Relaxed structures: SrIr2Si2

One point defect at a time was put into SrIr2Si2: Si vacancy; Ir-on-Si antisite; Si-on-Ir antisite. The perfect cell has 45 atoms. Its lattice was held, and the atoms relaxed.

A neutral Si vacancy in SrIr2Si2 (I4/mmm), 45-atom cell, relaxed in r2SCAN:
{"group": "I4mm", "cell": {"a": 12.386, "c": 10.47}, "sites": [["Ir", "4b", 0, 0.5, 0.415], ["Ir", "8d", 0, 0.1649, 0.9078], ["Ir", "8d", 0, 0.1674, 0.4258], ["Ir", "16e", 0.1661, 0.331, 0.4161], ["Si", "2a", 0, 0, 0.3171], ["Si", "8c", 0.1678, 0.1678, 0.8006], ["Si", "8c", 0.1679, 0.1679, 0.5389], ["Si", "8d", 0, 0.3301, 0.0243], ["Si", "8d", 0, 0.3311, 0.3024], ["Sr", "2a", 0, 0, 0.6694], ["Sr", "8c", 0.1597, 0.1597, 0.1607], ["Sr", "8d", 0, 0.3353, 0.6691]]}

A neutral Si vacancy in SrIr2Si2 (I4/mmm), 45-atom cell, relaxed in PBEsol:
{"group": "I4mm", "cell": {"a": 12.322, "c": 10.313}, "sites": [["Ir", "4b", 0, 0.5, 0.4149], ["Ir", "8d", 0, 0.1635, 0.9097], ["Ir", "8d", 0, 0.1677, 0.4246], ["Ir", "16e", 0.166, 0.3312, 0.4162], ["Si", "2a", 0, 0, 0.3133], ["Si", "8c", 0.1678, 0.1678, 0.5413], ["Si", "8c", 0.1679, 0.1679, 0.7984], ["Si", "8d", 0, 0.3304, 0.0286], ["Si", "8d", 0, 0.3316, 0.2977], ["Sr", "2a", 0, 0, 0.6687], ["Sr", "8c", 0.1601, 0.1601, 0.1609], ["Sr", "8d", 0, 0.3344, 0.6695]]}

A neutral Ir-on-Si antisite in SrIr2Si2 (I4/mmm), 45-atom cell, relaxed in r2SCAN:
{"group": "I4mm", "cell": {"a": 12.386, "c": 10.47}, "sites": [["Ir", "2a", 0, 0, 0.0784], ["Ir", "4b", 0, 0.5, 0.4153], ["Ir", "8d", 0, 0.1656, 0.9121], ["Ir", "8d", 0, 0.1657, 0.4201], ["Ir", "16e", 0.1666, 0.3324, 0.4157], ["Si", "2a", 0, 0, 0.2952], ["Si", "8c", 0.1663, 0.1663, 0.7995], ["Si", "8c", 0.167, 0.167, 0.5333], ["Si", "8d", 0, 0.3319, 0.3019], ["Si", "8d", 0, 0.3319, 0.028], ["Sr", "2a", 0, 0, 0.6681], ["Sr", "8c", 0.1664, 0.1664, 0.1647], ["Sr", "8d", 0, 0.3339, 0.6661]]}

A neutral Ir-on-Si antisite in SrIr2Si2 (I4/mmm), 45-atom cell, relaxed in PBEsol:
{"group": "I4mm", "cell": {"a": 12.322, "c": 10.313}, "sites": [["Ir", "2a", 0, 0, 0.0769], ["Ir", "4b", 0, 0.5, 0.4151], ["Ir", "8d", 0, 0.1653, 0.9121], ["Ir", "8d", 0, 0.1663, 0.4208], ["Ir", "16e", 0.1665, 0.3326, 0.4155], ["Si", "2a", 0, 0, 0.2967], ["Si", "8c", 0.1667, 0.1667, 0.7958], ["Si", "8c", 0.1674, 0.1674, 0.537], ["Si", "8d", 0, 0.3321, 0.0319], ["Si", "8d", 0, 0.3321, 0.2978], ["Sr", "2a", 0, 0, 0.6677], ["Sr", "8c", 0.1662, 0.1662, 0.1647], ["Sr", "8d", 0, 0.334, 0.666]]}

A neutral Si-on-Ir antisite in SrIr2Si2 (I4/mmm), 45-atom cell, relaxed in r2SCAN:
{"group": "I-4m2", "cell": {"a": 12.386, "c": 10.47}, "sites": [["Ir", "2c", 0, 0.5, 0.25], ["Ir", "8h", 0.1657, 0.3343, 0.25], ["Ir", "8h", 0.1662, 0.3338, 0.75], ["Ir", "8i", 0, 0.1667, 0.7491], ["Ir", "8i", 0, 0.167, 0.2497], ["Si", "2d", 0, 0.5, 0.75], ["Si", "4e", 0, 0, 0.1337], ["Si", "8i", 0, 0.3298, 0.8685], ["Si", "8i", 0, 0.3341, 0.1333], ["Si", "16j", 0.1668, 0.1673, 0.3664], ["Sr", "2b", 0, 0, 0.5], ["Sr", "8g", 0.1669, 0.1669, 0], ["Sr", "8i", 0, 0.3337, 0.5009]]}

A neutral Si-on-Ir antisite in SrIr2Si2 (I4/mmm), 45-atom cell, relaxed in PBEsol:
{"group": "I-4m2", "cell": {"a": 12.322, "c": 10.313}, "sites": [["Ir", "2c", 0, 0.5, 0.25], ["Ir", "8h", 0.1659, 0.3341, 0.75], ["Ir", "8h", 0.1659, 0.3341, 0.25], ["Ir", "8i", 0, 0.1668, 0.749], ["Ir", "8i", 0, 0.1669, 0.2501], ["Si", "2d", 0, 0.5, 0.75], ["Si", "4e", 0, 0, 0.1307], ["Si", "8i", 0, 0.3295, 0.8726], ["Si", "8i", 0, 0.3338, 0.1301], ["Si", "16j", 0.167, 0.1672, 0.37], ["Sr", "2b", 0, 0, 0.5], ["Sr", "8g", 0.1668, 0.1668, 0], ["Sr", "8i", 0, 0.3338, 0.5008]]}
